Relaxed point defects in Sr5Ga6O14 (P21/c)

Each is one defect in a periodic cell, named by the atoms that it adds and removes. Nearby atoms may have rearranged, and its site needn't be the most stable one. Unless it was free, the lattice is the bulk crystal's, which may come from another functional.

One interstitial Ni atom (Ga24NiO56Sr20), loosely relaxed in r2SCAN:
101
Lattice="8.1556 -8.1909 -0.0253 -8.1556 -8.1909 0.0253 -7.7473 0 -10.861" pbc="T T T"
Sr -2.913 -6.138 -10.873
Sr -12.584 -10.279 -10.806
Sr -7.655 -8.187 -10.845
Sr 0.403 -8.153 -10.83
Sr -9.057 -3.378 -10.521
Sr -9.056 -11.57 -10.443
O -8.685 -14.128 -9.824
O -8.691 -5.905 -9.84
Ni -3.933 -12.817 -9.499
O -11.199 -11.85 -9.501
O -5.141 -14.251 -9.422
O -2.932 -11.314 -9.391
O -11.295 -8.299 -9.446
O -3.13 -8.247 -9.398
O -5.123 -6.08 -9.366
O -5.936 -8.931 -9.184
O -5.959 -0.663 -9.209
O -0.49 -9.685 -9.099
O -8.689 -9.584 -9.113
O -6.474 -3.455 -9.112
O -6.817 -11.708 -8.984
Ga -12.832 -7.687 -8.56
Ga -4.706 -7.714 -8.528
Ga -7.09 -10.033 -8.217
Ga -1.934 -8.96 -8.185
Ga -10.104 -8.866 -8.164
Ga -6.998 -1.876 -8.248
Ga -5.689 -4.815 -8.11
Ga -5.725 -12.907 -8.035
Ga -0.567 -5.994 -8.033
Ga -8.794 -5.935 -8.02
Ga -2.876 -3.626 -7.726
Ga -2.987 -11.776 -7.557
O -7.055 -13.867 -7.181
O -1.143 -7.57 -7.201
O -9.315 -7.516 -7.152
O -7.125 -5.555 -7.198
O -1.573 -4.75 -7.062
O -1.638 -12.918 -7.025
O -10.68 -10.141 -6.927
O -4.451 -4.221 -6.879
O -4.481 -15.894 -6.795
O -2.522 -10.108 -6.83
O -4.605 -12.272 -6.657
O -4.593 -7.696 -6.731
O 1.118 -10.012 -6.456
O -7.138 -9.929 -6.405
Sr 1.57 -7.496 -5.784
Sr -6.703 -7.386 -5.718
Sr -3.105 -6.188 -5.479
Sr -3.09 -14.393 -5.431
Sr -7.873 -12.324 -5.417
Sr 0.179 -12.256 -5.432
Sr -4.704 -10.107 -5.355
Sr -4.624 -2.067 -5.375
Sr -9.248 -8.985 -5.11
Sr -1.085 -8.917 -5.118
O -0.628 -6.391 -4.456
O -8.8 -6.385 -4.381
O -3.203 -8.636 -4.125
O -3.208 -0.472 -4.116
O 2.916 -6.226 -3.97
O -3.318 -4.013 -3.993
O -3.24 -12.247 -3.944
O -5.236 -6.269 -3.916
O 1.992 -11.658 -3.76
O -6.124 -11.599 -3.742
O 1.556 -8.847 -3.682
O -0.678 -2.659 -3.671
O -0.674 -10.762 -3.64
O -6.684 -8.836 -3.648
Ga -4.843 -12.768 -3.121
Ga -4.866 -4.619 -3.108
Ga -7.204 -10.421 -2.789
Ga 0.981 -10.405 -2.818
Ga -2.091 -3.434 -2.753
Ga -2.028 -11.635 -2.716
Ga -5.822 -7.515 -2.66
Ga 2.352 -7.471 -2.713
Ga -0.679 -14.525 -2.592
Ga -0.682 -6.363 -2.649
Ga -3.006 -8.796 -2.348
Ga 5.144 -8.677 -2.348
O 0.951 -6.694 -1.779
O -1.314 -4.822 -1.769
O -1.132 -12.922 -1.725
O -1.644 -7.689 -1.744
O -7.197 -6.722 -1.707
O -1.751 -15.715 -1.644
O -2.687 -10.41 -1.477
O -4.57 -8.183 -1.487
O 3.584 -8.052 -1.481
O -2.677 -2.157 -1.521
O -4.652 -4.664 -1.306
O 3.444 -4.59 -1.341
O 0.966 -10.437 -1.001
O 0.868 -2.308 -1.001
Sr 1.316 -12.964 -0.36
Sr -3.171 -6.402 -0.293
Sr 1.327 -4.821 -0.345
Sr 3.348 -10.095 -0.037

One interstitial Ni atom (Ga24NiO56Sr20, charge +1, atomic moments summing to 1 μB), loosely relaxed in r2SCAN:
101
Lattice="8.1556 -8.1909 -0.0253 -8.1556 -8.1909 0.0253 -7.7473 0 -10.861" pbc="T T T"
Sr -4.439 -9.988 -10.853
Sr -12.609 -10.276 -10.808
Sr -7.63 -8.179 -10.841
Sr 0.369 -8.185 -10.838
Sr -9.127 -11.502 -10.469
Sr -9.021 -3.395 -10.501
Ni -3.965 -12.736 -10.005
O -8.678 -14.08 -9.832
O -8.668 -5.938 -9.833
O -11.226 -11.811 -9.482
O -5.143 -14.177 -9.422
O -2.957 -11.357 -9.393
O -11.293 -8.283 -9.43
O -3.119 -8.218 -9.375
O -5.087 -6.051 -9.348
O -5.938 -8.871 -9.151
O -5.977 -0.642 -9.216
O -6.7 -11.654 -9.062
O -0.493 -9.703 -9.084
O -8.684 -9.584 -9.095
O -6.484 -3.454 -9.102
Ga -12.849 -7.662 -8.587
Ga -4.689 -7.673 -8.49
Ga -7.072 -10.024 -8.217
Ga -1.896 -8.902 -8.178
Ga -6.991 -1.871 -8.235
Ga -5.772 -12.934 -8.092
Ga -10.108 -8.868 -8.143
Ga -5.68 -4.798 -8.094
Ga -8.736 -5.972 -8.013
Ga -0.587 -5.966 -8.04
Ga -2.899 -3.612 -7.708
Ga -2.862 -11.704 -7.577
O -7.085 -13.812 -7.173
O -1.055 -7.563 -7.199
O -7.092 -5.579 -7.177
O -1.601 -12.919 -7.079
O -9.304 -7.524 -7.137
O -1.611 -4.758 -7.055
O -4.498 -12.311 -6.909
O -10.688 -10.133 -6.902
O -4.497 -15.821 -6.829
O -2.484 -10.063 -6.832
O -4.466 -4.202 -6.843
O -4.566 -7.689 -6.698
O -7.119 -9.963 -6.405
O 1.136 -10.026 -6.442
Sr 1.556 -7.49 -5.815
Sr -6.674 -7.403 -5.682
Sr -3.077 -14.402 -5.454
Sr 0.218 -12.272 -5.409
Sr -4.687 -10.155 -5.385
Sr -3.131 -6.164 -5.417
Sr 0.225 -4.13 -5.427
Sr -4.64 -2.097 -5.316
Sr -9.246 -8.988 -5.095
Sr -1.075 -8.893 -5.09
O -0.645 -6.373 -4.458
O -8.799 -6.399 -4.388
O -3.228 -8.652 -4.152
O -3.211 -0.49 -4.109
O -3.267 -12.241 -4.002
O 2.919 -6.24 -4
O -3.356 -4.025 -3.878
O -6.137 -11.623 -3.773
O -5.221 -6.258 -3.822
O 1.54 -8.85 -3.694
O 1.98 -11.687 -3.632
O -0.686 -10.773 -3.648
O -6.662 -8.858 -3.637
O -0.687 -2.66 -3.643
Ga -4.853 -12.786 -3.145
Ga -4.875 -4.631 -2.968
Ga -2.056 -11.655 -2.754
Ga -7.19 -10.443 -2.79
Ga 0.945 -10.381 -2.795
Ga 2.348 -7.471 -2.736
Ga -0.67 -6.369 -2.653
Ga -2.076 -3.432 -2.706
Ga -0.698 -14.55 -2.602
Ga -5.824 -7.543 -2.624
Ga -3.013 -8.829 -2.383
Ga 5.131 -8.696 -2.341
O -1.604 -7.756 -1.797
O 0.961 -6.683 -1.787
O -1.167 -12.937 -1.748
O -7.224 -6.761 -1.701
O -1.336 -4.855 -1.74
O -1.77 -15.724 -1.641
O -2.719 -10.44 -1.507
O -4.548 -8.205 -1.476
O 3.57 -8.049 -1.491
O -2.696 -2.167 -1.477
O 3.458 -4.599 -1.369
O -4.704 -4.743 -1.125
O 0.931 -10.405 -0.979
O 0.869 -2.335 -1.002
Sr 1.137 -12.969 -0.396
Sr -3.058 -6.532 -0.299
Sr 1.367 -4.836 -0.334
Sr 4.844 -6.125 -0.028

One interstitial Ni atom (Ga24NiO56Sr20, charge +3, atomic moments summing to 1 μB), loosely relaxed in r2SCAN:
101
Lattice="8.1556 -8.1909 -0.0253 -8.1556 -8.1909 0.0253 -7.7473 0 -10.861" pbc="T T T"
Sr -8.961 -11.327 -10.658
Sr -7.629 -8.05 -10.734
Sr -9.231 -3.455 -10.539
O -8.79 -5.824 -9.817
O -8.331 -14.855 -9.622
O -11.397 -8.405 -9.453
O -3.22 -8.285 -9.477
O -5.233 -6.133 -9.397
O -4.884 -14.099 -9.333
O -2.931 -11.102 -9.243
O -0.444 -9.697 -9.181
O -5.952 -9.023 -9.16
O -14.357 -8.528 -9.235
O -2.142 -4.538 -9.171
O -6.094 -3.37 -9.172
O -6.859 -11.806 -9.061
O -8.699 -9.577 -9.109
Ga -12.839 -7.614 -8.551
Ga -4.746 -7.763 -8.546
Ga -2.146 -9.282 -8.374
Ga -6.886 -1.941 -8.438
Ni 0.383 -7.88 -8.316
Ga -7.107 -10.125 -8.22
Ga -10.125 -8.854 -8.186
Ga -5.845 -13.057 -8.12
Ga -0.923 -5.747 -8.141
Ga -5.646 -4.88 -8.097
Ga -8.839 -5.921 -8.006
Ga -3.069 -11.792 -7.555
Ga -2.73 -3.739 -7.561
O -1.262 -7.609 -7.505
O -7.213 -14.096 -7.351
O -9.278 -7.539 -7.173
O -7.199 -5.36 -7.208
O -1.816 -13.019 -7.046
O -10.705 -10.175 -7.008
O -4.728 -12.293 -6.866
O 0.943 -9.27 -6.882
O -4.415 -4.21 -6.921
O -4.467 -15.918 -6.798
O -2.524 -10.159 -6.758
O -4.633 -7.615 -6.752
O -1.553 -4.811 -6.64
O -7.147 -10.029 -6.414
Sr -6.749 -7.317 -5.757
Sr 1.714 -7.292 -5.574
Sr -3.048 -14.515 -5.354
Sr -7.72 -12.414 -5.382
Sr -4.711 -10.062 -5.386
Sr -4.619 -2.033 -5.373
Sr -0.082 -12.321 -5.333
Sr -3.198 -6.171 -5.308
Sr -9.198 -9.105 -5.174
Sr -1.115 -8.805 -5.228
O -8.788 -6.366 -4.427
O -0.576 -6.443 -4.396
O -3.16 -0.524 -4.166
O -3.223 -8.532 -4.13
O -3.147 -12.317 -3.949
O -5.303 -6.187 -3.889
O -3.391 -3.908 -3.941
O -5.976 -11.611 -3.752
O 1.881 -11.638 -3.84
O 3.031 -6.231 -3.805
O -0.724 -10.608 -3.679
O 1.632 -8.853 -3.711
O -6.662 -8.846 -3.718
O -0.597 -2.749 -3.718
Ga -4.954 -4.519 -3.085
Ga -4.723 -12.755 -3.03
Ga -7.124 -10.463 -2.882
Ga 0.942 -10.364 -2.836
Ga -2.058 -3.406 -2.779
Ga -2.011 -11.554 -2.747
Ga -5.844 -7.506 -2.712
Ga -0.704 -14.459 -2.643
Ga 2.325 -7.501 -2.637
Ga -0.72 -6.371 -2.595
Ga -3 -8.69 -2.357
Ga 5.094 -8.671 -2.394
O -1.906 -15.555 -1.76
O -1.044 -12.836 -1.766
O -7.269 -6.802 -1.756
O -1.348 -4.801 -1.763
O 0.938 -6.686 -1.746
O -1.709 -7.611 -1.609
O -2.75 -10.357 -1.527
O 3.549 -8.163 -1.458
O -4.601 -8.117 -1.497
O -2.503 -2.072 -1.517
O -4.731 -4.506 -1.272
O 3.51 -4.484 -1.232
O 0.975 -2.352 -1.084
O 0.88 -10.402 -1.019
Sr 1.309 -4.773 -0.391
Sr -0.228 -0.3 -0.411
Sr 1.312 -13.162 -0.319
Sr -3.335 -6.289 -0.181
Sr -4.854 -10.208 -0.13
Sr 3.256 -10.212 -0.055
Sr 4.783 -6.254 -0.047

One interstitial Co atom (CoGa24O56Sr20, charge +3, atomic moments summing to 2 μB), loosely relaxed in r2SCAN:
101
Lattice="8.1556 -8.1909 -0.0253 -8.1556 -8.1909 0.0253 -7.7473 0 -10.861" pbc="T T T"
Sr -4.437 -10.283 -10.863
Sr -9.048 -3.307 -10.554
Sr -9.148 -11.661 -10.454
O -8.66 -14.144 -9.848
O -9.252 -5.716 -9.621
O -11.273 -11.788 -9.5
O -3.154 -8.397 -9.393
O -5.095 -6.063 -9.357
O -3.047 -12.045 -9.31
O -5.999 -8.866 -9.274
O -6.556 -11.623 -9.152
O -8.713 -9.651 -9.199
O -14 -8.829 -9.226
O -6.473 -3.44 -9.156
O -4.757 -14.065 -9.127
O -0.468 -9.659 -9.107
O -11.084 -7.605 -9.102
Co -11.049 -5.665 -8.999
Ga -4.725 -7.735 -8.562
Ga -12.871 -7.684 -8.382
Ga -7.072 -10.013 -8.278
Ga -6.953 -1.853 -8.274
Ga -1.863 -8.863 -8.168
Ga -9.935 -8.781 -8.146
Ga -0.567 -5.947 -8.059
Ga -5.588 -4.736 -8.138
Ga -5.733 -12.825 -8.038
Ga -8.645 -5.979 -7.886
Ga -2.849 -3.525 -7.741
Ga -2.931 -11.723 -7.452
O -7.026 -13.846 -7.255
O -1.15 -7.486 -7.171
O -7.059 -5.416 -7.183
O -8.878 -7.635 -7.149
O -10.036 -5.019 -7.057
O -1.513 -4.64 -7.128
O -10.702 -10.003 -7.001
O -2.364 -10.121 -6.855
O -4.394 -4.16 -6.877
O -4.585 -12.167 -6.778
O -4.577 -7.727 -6.766
O -4.556 -15.947 -6.639
O -7.131 -10.041 -6.471
O 1.1 -9.963 -6.494
Sr 1.463 -7.456 -5.735
Sr -6.658 -7.328 -5.708
Sr 0.078 -12.176 -5.47
Sr -3.108 -6.126 -5.531
Sr -7.864 -12.316 -5.42
Sr -4.776 -10.098 -5.361
Sr -4.643 -2.003 -5.402
Sr -3.133 -14.516 -5.218
Sr -9.193 -9.011 -5.072
Sr -1.13 -8.857 -5.053
O -0.632 -6.352 -4.478
O -8.802 -6.394 -4.398
O -3.274 -8.675 -4.146
O -3.175 -0.498 -4.08
O -3.343 -3.999 -3.991
O -3.244 -12.292 -3.946
O -5.176 -6.29 -3.873
O 2.881 -6.244 -3.913
O -6.231 -3.49 -3.88
O -6.113 -11.605 -3.738
O -0.718 -10.743 -3.651
O -6.71 -8.867 -3.682
O 1.513 -8.848 -3.676
O -0.682 -2.702 -3.667
Ga -4.932 -4.573 -3.176
Ga -4.849 -12.777 -3.108
Ga 0.974 -10.451 -2.892
Ga -7.218 -10.452 -2.796
Ga -2.109 -3.437 -2.762
Ga -2.029 -11.668 -2.725
Ga -5.833 -7.566 -2.69
Ga 2.343 -7.517 -2.68
Ga -0.658 -6.358 -2.679
Ga -0.684 -14.553 -2.61
Ga -3.028 -8.868 -2.388
Ga 5.127 -8.726 -2.31
O -1.668 -7.711 -1.848
O 0.928 -6.727 -1.751
O -1.356 -4.853 -1.759
O -1.112 -12.944 -1.745
O -7.193 -6.763 -1.726
O -1.773 -15.727 -1.645
O -2.679 -10.441 -1.47
O -4.581 -8.232 -1.492
O -2.669 -2.198 -1.469
O 3.546 -8.152 -1.443
O -4.765 -4.501 -1.358
O 3.453 -4.591 -1.323
O 0.983 -10.54 -1.077
O 0.841 -2.352 -1.009
Sr -3.272 -6.259 -0.784
Sr 1.243 -12.977 -0.414
Sr 1.364 -4.87 -0.355
Sr 0.073 -8.463 -0.225
Sr -4.893 -10.386 -0.065
Sr 4.815 -6.233 -0.035
Sr -0.015 -0.006 -0.015

One interstitial Co atom (CoGa24O56Sr20, charge +1, atomic moments summing to 2 μB), loosely relaxed in r2SCAN:
101
Lattice="8.1556 -8.1909 -0.0253 -8.1556 -8.1909 0.0253 -7.7473 0 -10.861" pbc="T T T"
Sr -4.424 -10.223 -10.824
Sr -9.021 -11.561 -10.491
Sr -9.133 -3.513 -10.418
O -8.683 -5.933 -9.838
O -8.635 -14.109 -9.716
O -11.148 -11.851 -9.502
O -3.103 -11.847 -9.52
Co -7.064 -15.201 -9.373
O -11.263 -8.341 -9.417
O -3.145 -8.261 -9.444
O -5.077 -6.012 -9.375
O -5.096 -14.28 -9.326
O -6.491 -11.643 -9.16
O -0.542 -9.672 -9.192
O -5.956 -8.844 -9.229
O -14.22 -8.668 -9.232
O -8.629 -9.671 -9.111
O -6.44 -3.366 -9.14
Ga -4.706 -7.667 -8.561
Ga -12.746 -7.734 -8.494
Ga -6.986 -10.053 -8.267
Ga -7.057 -1.804 -8.306
Ga -10.018 -8.908 -8.175
Ga -1.928 -8.885 -8.218
Ga -5.675 -12.942 -8.124
Ga -5.675 -4.751 -8.137
Ga -8.718 -5.977 -8.022
Ga -0.664 -5.936 -7.895
Ga -2.898 -11.801 -7.723
Ga -2.9 -3.584 -7.723
O -7.095 -13.721 -7.178
O -9.248 -7.551 -7.171
O -1.226 -7.529 -7.152
O -7.075 -5.542 -7.216
O -9.759 -4.758 -7.076
O -2.498 -10.138 -6.962
O -1.647 -4.708 -6.975
O -4.467 -12.381 -6.866
O -10.658 -10.121 -6.925
O -4.476 -4.155 -6.88
O -4.552 -7.697 -6.764
O -4.496 -15.956 -6.738
O -7.073 -9.993 -6.455
O 1.071 -9.928 -6.521
Sr 1.542 -7.412 -5.775
Sr -6.656 -7.395 -5.739
Sr -3.071 -14.38 -5.454
Sr 0.18 -12.236 -5.473
Sr -7.928 -12.272 -5.395
Sr -4.625 -10.167 -5.442
Sr -3.131 -6.172 -5.431
Sr -4.646 -2.008 -5.406
Sr -9.238 -8.96 -5.106
Sr -1.096 -8.899 -5.112
O -8.798 -6.356 -4.439
O -0.664 -6.368 -4.428
O -3.22 -8.652 -4.104
O -3.204 -0.495 -4.139
O -3.207 -12.256 -3.959
O 2.943 -6.257 -3.954
O -3.274 -3.941 -3.955
O -6.049 -11.643 -3.86
O -5.229 -6.229 -3.896
O 1.996 -11.632 -3.804
O -0.671 -10.753 -3.681
O -6.634 -8.838 -3.687
O 1.508 -8.823 -3.729
O -0.629 -2.597 -3.654
Ga -4.8 -12.796 -3.136
Ga -4.84 -4.556 -3.132
Ga -7.081 -10.468 -2.892
Ga 0.979 -10.391 -2.854
Ga -0.722 -14.451 -2.655
Ga -2.031 -11.567 -2.729
Ga -5.836 -7.497 -2.666
Ga 2.297 -7.481 -2.71
Ga -2.043 -3.352 -2.717
Ga -0.744 -6.303 -2.615
Ga 5.047 -8.646 -2.375
Ga -3.045 -8.691 -2.311
O -1.923 -15.552 -1.756
O -7.294 -6.797 -1.754
O 0.904 -6.691 -1.786
O -1.103 -12.86 -1.748
O -1.784 -7.515 -1.656
O -1.258 -4.722 -1.734
O -2.668 -10.339 -1.482
O 3.491 -8.137 -1.477
O -2.507 -2.028 -1.456
O -4.614 -8.112 -1.439
O 3.46 -4.569 -1.355
O -4.666 -4.531 -1.329
O 1.026 -2.4 -1.108
O 0.936 -10.445 -1.039
Sr 1.326 -12.982 -0.487
Sr -0.305 -0.468 -0.521
Sr 1.321 -4.819 -0.373
Sr -3.353 -6.189 -0.064
Sr -4.794 -10.285 0.011
Sr 0.017 -8.191 -0.027
Sr 4.812 -6.114 -0.022

One interstitial Co atom (CoGa24O56Sr20, charge -1), loosely relaxed in r2SCAN:
101
Lattice="8.1556 -8.1909 -0.0253 -8.1556 -8.1909 0.0253 -7.7473 0 -10.861" pbc="T T T"
Sr -12.598 -10.304 -10.799
Sr -7.682 -8.163 -10.838
Sr 0.398 -8.16 -10.849
Sr -9.105 -3.398 -10.566
Sr -9.056 -11.554 -10.433
O -8.703 -14.143 -9.871
O -8.704 -5.903 -9.844
O -5.066 -14.335 -9.62
Co -3.976 -12.7 -9.559
O -11.193 -11.883 -9.499
O -2.922 -11.175 -9.455
O -11.323 -8.386 -9.454
O -3.146 -8.229 -9.44
O -5.157 -6.095 -9.398
O -5.942 -8.949 -9.204
O -5.986 -0.673 -9.23
O -0.485 -9.726 -9.135
O -8.707 -9.541 -9.114
O -6.419 -3.453 -9.144
O -7.003 -11.74 -8.876
Ga -12.86 -7.678 -8.606
Ga -4.713 -7.722 -8.556
Ga -1.991 -9.07 -8.26
Ga -7.002 -1.895 -8.273
Ga -7.112 -10.018 -8.219
Ga -5.659 -12.866 -8.083
Ga -10.134 -8.866 -8.149
Ga -0.544 -6.048 -8.078
Ga -5.682 -4.826 -8.131
Ga -8.84 -5.907 -8.021
Ga -2.837 -3.663 -7.725
Ga -3.124 -11.866 -7.607
O -6.986 -13.975 -7.307
O -1.175 -7.633 -7.286
O -9.359 -7.496 -7.151
O -7.144 -5.528 -7.219
O -1.522 -4.787 -7.072
O -1.66 -12.89 -7.011
O -10.651 -10.178 -6.919
O -2.595 -10.167 -6.87
O -4.428 -4.259 -6.895
O -4.47 -15.948 -6.837
O -4.6 -7.664 -6.756
O -4.741 -12.275 -6.501
O 1.114 -10.042 -6.476
O -7.129 -9.851 -6.407
Sr 1.585 -7.524 -5.816
Sr -6.689 -7.33 -5.712
Sr -3.101 -14.399 -5.465
Sr -7.692 -12.319 -5.54
Sr -3.08 -6.182 -5.49
Sr 0.145 -12.248 -5.442
Sr -4.704 -10.069 -5.396
Sr -4.61 -2.082 -5.389
Sr -1.124 -8.945 -5.214
Sr -9.211 -8.984 -5.128
O -0.601 -6.443 -4.493
O -8.774 -6.357 -4.387
O -3.186 -0.453 -4.162
O -3.19 -8.629 -4.138
O 2.897 -6.206 -3.995
O -3.325 -4.019 -3.996
O -3.189 -12.287 -3.925
O -5.198 -6.271 -3.883
O -6.068 -11.551 -3.752
O -0.63 -2.713 -3.77
O 1.981 -11.69 -3.749
O -0.668 -10.716 -3.655
O 1.646 -8.878 -3.707
O -6.731 -8.806 -3.658
Ga -4.818 -12.756 -3.141
Ga -4.853 -4.613 -3.068
Ga -7.203 -10.422 -2.82
Ga 0.993 -10.399 -2.831
Ga -2.042 -3.436 -2.816
Ga -1.999 -11.611 -2.716
Ga -5.832 -7.521 -2.657
Ga 2.362 -7.461 -2.739
Ga -0.684 -6.378 -2.686
Ga -0.655 -14.492 -2.598
Ga -3.004 -8.785 -2.359
Ga 5.166 -8.654 -2.394
O 0.946 -6.727 -1.802
O -1.247 -4.805 -1.825
O -1.739 -15.689 -1.678
O -1.096 -12.89 -1.729
O -1.677 -7.65 -1.738
O -7.182 -6.698 -1.704
O -2.633 -2.142 -1.602
O -2.682 -10.399 -1.483
O -4.588 -8.224 -1.503
O 3.617 -8.021 -1.523
O 3.421 -4.593 -1.354
O -4.63 -4.598 -1.258
O 0.946 -10.405 -1.014
O 0.852 -2.305 -1.036
Sr 1.291 -4.817 -0.385
Sr 1.305 -12.96 -0.305
Sr -3.259 -6.445 -0.215
Sr 3.345 -10.074 -0.098
Sr 4.83 -6.133 -0.024

One interstitial Co atom (CoGa24O56Sr20, atomic moments summing to 1 μB), loosely relaxed in r2SCAN:
101
Lattice="8.1556 -8.1909 -0.0253 -8.1556 -8.1909 0.0253 -7.7473 0 -10.861" pbc="T T T"
Sr -7.658 -8.181 -10.854
Sr 0.379 -8.168 -10.856
Sr -12.589 -10.296 -10.816
Sr -9.065 -3.383 -10.556
Sr -9.058 -11.57 -10.455
O -8.687 -14.132 -9.857
O -8.717 -5.895 -9.857
O -5.094 -14.274 -9.509
Co -3.909 -12.839 -9.472
O -11.195 -11.873 -9.517
O -11.301 -8.326 -9.472
O -2.944 -11.335 -9.415
O -3.133 -8.255 -9.417
O -5.137 -6.091 -9.389
O -5.932 -8.942 -9.205
O -5.983 -0.654 -9.235
O -0.498 -9.71 -9.115
O -8.688 -9.586 -9.129
O -6.434 -3.447 -9.143
O -6.823 -11.715 -8.996
Ga -12.84 -7.697 -8.596
Ga -4.709 -7.72 -8.547
Ga -6.999 -1.885 -8.272
Ga -7.089 -10.039 -8.232
Ga -1.937 -8.97 -8.204
Ga -10.107 -8.869 -8.184
Ga -0.549 -5.998 -8.066
Ga -5.686 -4.819 -8.131
Ga -5.695 -12.88 -8.027
Ga -8.824 -5.92 -8.036
Ga -2.859 -3.641 -7.743
Ga -3.054 -11.781 -7.524
O -7.027 -13.893 -7.232
O -1.134 -7.575 -7.234
O -9.326 -7.513 -7.173
O -7.147 -5.526 -7.227
O -1.538 -4.748 -7.08
O -1.672 -12.915 -7.026
O -10.684 -10.149 -6.951
O -4.436 -4.246 -6.899
O -4.478 -15.897 -6.831
O -2.544 -10.105 -6.847
O -4.608 -7.679 -6.749
O -4.67 -12.227 -6.57
O 1.118 -10.021 -6.48
O -7.146 -9.912 -6.423
Sr 1.575 -7.514 -5.818
Sr -6.722 -7.349 -5.738
Sr 0.152 -12.243 -5.454
Sr -3.102 -6.178 -5.498
Sr -3.084 -14.423 -5.429
Sr -7.799 -12.344 -5.438
Sr -4.734 -10.05 -5.366
Sr -4.624 -2.078 -5.401
Sr -9.236 -9.013 -5.144
Sr -1.093 -8.905 -5.145
O -0.617 -6.396 -4.478
O -8.788 -6.383 -4.401
O -3.199 -8.621 -4.144
O -3.197 -0.471 -4.15
O 2.899 -6.216 -3.994
O -3.327 -4.006 -4.016
O -3.203 -12.295 -3.943
O -5.233 -6.271 -3.928
O 1.981 -11.665 -3.786
O -6.093 -11.572 -3.744
O -0.678 -10.735 -3.657
O 1.578 -8.85 -3.711
O -6.7 -8.83 -3.676
O -0.663 -2.688 -3.709
Ga -4.826 -12.765 -3.141
Ga -4.872 -4.614 -3.127
Ga -7.205 -10.418 -2.808
Ga 0.984 -10.398 -2.845
Ga -2.084 -3.438 -2.787
Ga -2.01 -11.635 -2.729
Ga -5.824 -7.522 -2.681
Ga 2.349 -7.465 -2.737
Ga -0.682 -6.372 -2.671
Ga -0.667 -14.518 -2.614
Ga -3.001 -8.811 -2.371
Ga 5.151 -8.668 -2.381
O -1.642 -7.7 -1.764
O 0.948 -6.702 -1.795
O -1.324 -4.831 -1.798
O -1.763 -15.689 -1.671
O -1.079 -12.903 -1.748
O -7.195 -6.738 -1.719
O -2.662 -2.15 -1.558
O -2.69 -10.422 -1.493
O -4.573 -8.208 -1.518
O 3.588 -8.053 -1.514
O 3.439 -4.599 -1.357
O -4.659 -4.645 -1.324
O 0.975 -10.424 -1.027
O 0.851 -2.312 -1.023
Sr 1.299 -12.968 -0.386
Sr 1.324 -4.824 -0.369
Sr -3.194 -6.423 -0.34
Sr 3.345 -10.088 -0.074
Sr 4.827 -6.138 -0.021

One interstitial Co atom (CoGa24O56Sr20, charge +2, atomic moments summing to 2.9 μB), loosely relaxed in r2SCAN:
101
Lattice="8.1556 -8.1909 -0.0253 -8.1556 -8.1909 0.0253 -7.7473 0 -10.861" pbc="T T T"
Sr -4.418 -10.256 -10.835
Sr -9.091 -11.646 -10.465
Sr -9.077 -3.329 -10.522
O -8.639 -14.138 -9.839
O -9.166 -5.766 -9.69
O -11.232 -11.806 -9.518
O -3.131 -8.323 -9.387
O -5.114 -6.055 -9.369
O -3.052 -11.782 -9.318
O -5.975 -8.872 -9.255
O -11.137 -7.879 -9.277
O -4.813 -14.1 -9.195
O -8.674 -9.669 -9.167
O -14.044 -8.836 -9.218
O -6.539 -11.642 -9.123
O -0.486 -9.66 -9.095
O -6.512 -3.449 -9.135
Co -11.047 -5.496 -8.97
Ga -4.718 -7.714 -8.561
Ga -12.822 -7.699 -8.462
Ga -7.044 -10.033 -8.265
Ga -6.973 -1.849 -8.264
Ga -1.87 -8.853 -8.157
Ga -9.991 -8.839 -8.18
Ga -5.639 -4.759 -8.131
Ga -5.704 -12.878 -8.042
Ga -0.554 -5.953 -8.05
Ga -8.681 -6.003 -7.937
Ga -2.867 -3.567 -7.748
Ga -2.933 -11.644 -7.469
O -7.037 -13.816 -7.214
O -1.105 -7.5 -7.161
O -7.087 -5.479 -7.19
O -1.842 -13.124 -7.106
O -9.023 -7.623 -7.145
O -1.551 -4.69 -7.113
O -10.684 -10.07 -6.975
O -4.428 -4.173 -6.89
O -4.56 -12.202 -6.774
O -2.4 -10.054 -6.808
O -4.585 -7.707 -6.764
O -4.531 -15.939 -6.7
O -7.109 -10.007 -6.456
O 1.101 -9.978 -6.479
Sr 1.503 -7.456 -5.759
Sr -6.69 -7.384 -5.737
Sr 0.114 -12.217 -5.462
Sr -3.113 -6.156 -5.515
Sr -7.901 -12.304 -5.424
Sr -4.639 -2.02 -5.414
Sr -3.13 -14.476 -5.293
Sr -4.75 -10.114 -5.343
Sr -9.236 -9.011 -5.087
Sr -1.08 -8.864 -5.042
O -0.621 -6.348 -4.466
O -8.815 -6.389 -4.395
O -3.245 -8.653 -4.158
O -3.204 -0.49 -4.087
O -3.263 -12.263 -3.957
O -3.328 -4.011 -3.996
O -5.217 -6.283 -3.909
O 2.897 -6.253 -3.924
O -6.202 -3.477 -3.844
O -6.136 -11.62 -3.746
O -0.705 -10.774 -3.651
O -6.697 -8.868 -3.684
O 1.488 -8.844 -3.665
O -0.691 -2.681 -3.654
Ga -4.909 -4.592 -3.168
Ga -4.859 -12.782 -3.116
Ga 0.973 -10.454 -2.861
Ga -7.216 -10.443 -2.796
Ga -2.039 -11.668 -2.727
Ga -5.838 -7.549 -2.699
Ga 2.338 -7.513 -2.682
Ga -0.66 -6.352 -2.666
Ga -2.111 -3.444 -2.748
Ga -0.691 -14.552 -2.605
Ga -3.02 -8.853 -2.397
Ga 5.116 -8.721 -2.316
O -1.653 -7.716 -1.838
O -1.35 -4.848 -1.751
O -1.149 -12.955 -1.737
O -7.2 -6.76 -1.724
O 0.935 -6.711 -1.747
O -1.775 -15.734 -1.648
O -2.676 -10.429 -1.48
O -4.583 -8.228 -1.52
O -2.681 -2.192 -1.476
O 3.544 -8.137 -1.444
O -4.721 -4.569 -1.354
O 3.446 -4.576 -1.333
O 0.968 -10.535 -1.045
O 0.865 -2.331 -1.008
Sr -3.243 -6.339 -0.653
Sr 1.31 -13.013 -0.365
Sr 1.344 -4.835 -0.358
Sr 0.075 -8.407 -0.166
Sr -4.857 -10.334 -0.028
Sr 4.821 -6.191 -0.038
Sr -0.02 -0.016 -0.006
